Relaxed point defects in Ti4BN2 (Cmcm)

Each is one defect in a periodic cell, named by the atoms that it adds and removes. Nearby atoms may have rearranged, and its site needn't be the most stable one. Unless it was free, the lattice is the bulk crystal's, which may come from another functional.

One N vacancy (B18N35Ti72), relaxed in r2SCAN:
125
Lattice="0 0 9.018 -9.2209 0 0 23.0523 -16.7468 0" pbc="T T T"
Ti 13.831 -15.509 0.751
Ti 16.905 -15.514 0.751
Ti 19.979 -15.514 0.751
N 10.757 -13.478 0.751
N 13.831 -13.466 0.751
N 16.906 -13.478 0.751
Ti 7.658 -11.477 0.751
Ti 10.784 -11.477 0.751
Ti 13.831 -11.494 0.751
N 7.682 -9.425 0.751
N 10.76 -9.425 0.751
Ti 1.567 -7.395 0.751
Ti 7.654 -7.395 0.751
Ti 4.61 -7.278 0.751
Ti -4.61 -3.206 0.751
Ti -1.535 -3.19 0.751
Ti 1.535 -3.19 0.751
B -7.685 -0.494 0.751
B -4.61 -0.494 0.751
B -1.536 -0.494 0.751
Ti 9.221 -9.357 2.233
Ti 0 -5.266 2.25
B 15.368 -16.252 2.254
B 18.442 -16.255 2.254
B 21.516 -16.252 2.254
Ti 12.291 -13.578 2.259
Ti 15.371 -13.578 2.259
Ti 18.442 -13.571 2.255
Ti 6.184 -9.38 2.286
Ti 12.258 -9.38 2.286
N 3.066 -7.327 2.262
N 6.155 -7.327 2.262
N 9.221 -7.316 2.251
Ti 3.063 -5.266 2.265
Ti 6.157 -5.266 2.265
N -3.074 -3.263 2.255
N 0 -3.258 2.255
N 3.074 -3.263 2.255
Ti -6.147 -1.234 2.252
Ti -3.074 -1.234 2.252
Ti 0 -1.231 2.254
Ti 13.831 -11.478 3.728
N 4.61 -9.427 3.744
Ti 4.61 -7.4 3.726
Ti 13.831 -15.515 3.757
Ti 16.905 -15.518 3.756
Ti 19.979 -15.518 3.756
N 10.758 -13.487 3.757
N 13.831 -13.478 3.761
N 16.905 -13.487 3.757
Ti 7.697 -11.489 3.77
Ti 10.745 -11.489 3.77
N 7.689 -9.42 3.763
N 10.753 -9.42 3.763
Ti 1.539 -7.386 3.755
Ti 7.682 -7.386 3.755
Ti -4.61 -3.187 3.758
Ti -1.536 -3.188 3.757
Ti 1.536 -3.188 3.757
B -7.684 -0.496 3.757
B -4.61 -0.498 3.757
B -1.536 -0.496 3.757
B 15.368 -16.253 5.26
B 18.442 -16.253 5.26
B 21.515 -16.253 5.26
Ti 12.295 -13.569 5.26
Ti 15.368 -13.569 5.26
Ti 18.442 -13.579 5.26
Ti 6.122 -9.359 5.26
Ti 9.221 -9.353 5.26
Ti 12.32 -9.359 5.26
N 3.079 -7.316 5.26
N 6.142 -7.316 5.26
N 9.221 -7.31 5.26
Ti 0 -5.261 5.26
Ti 3.081 -5.265 5.26
Ti 6.14 -5.265 5.26
N -3.073 -3.26 5.26
N 0 -3.256 5.26
N 3.073 -3.26 5.26
Ti -6.147 -1.232 5.26
Ti -3.074 -1.232 5.26
Ti 0 -1.232 5.26
Ti 13.831 -15.515 6.764
Ti 16.905 -15.518 6.765
Ti 19.979 -15.518 6.765
N 10.758 -13.487 6.764
N 13.831 -13.478 6.76
N 16.905 -13.487 6.764
Ti 7.697 -11.489 6.751
Ti 10.745 -11.489 6.751
Ti 13.831 -11.478 6.793
N 4.61 -9.427 6.777
N 7.689 -9.42 6.758
N 10.753 -9.42 6.758
Ti 1.539 -7.386 6.766
Ti 4.61 -7.4 6.795
Ti 7.682 -7.386 6.766
Ti -4.61 -3.187 6.763
Ti -1.536 -3.188 6.764
Ti 1.536 -3.188 6.764
B -7.684 -0.496 6.764
B -4.61 -0.498 6.764
B -1.536 -0.496 6.764
Ti 6.184 -9.38 8.235
Ti 12.258 -9.38 8.235
B 15.368 -16.252 8.267
B 18.442 -16.255 8.267
B 21.516 -16.252 8.267
Ti 12.291 -13.578 8.262
Ti 15.371 -13.578 8.262
Ti 18.442 -13.571 8.266
Ti 9.221 -9.357 8.288
N 3.066 -7.327 8.259
N 6.155 -7.327 8.259
N 9.221 -7.316 8.27
Ti 0 -5.266 8.271
Ti 3.063 -5.266 8.256
Ti 6.157 -5.266 8.256
N -3.074 -3.263 8.266
N 0 -3.258 8.266
N 3.074 -3.263 8.266
Ti -6.147 -1.234 8.269
Ti -3.074 -1.234 8.269
Ti 0 -1.231 8.267
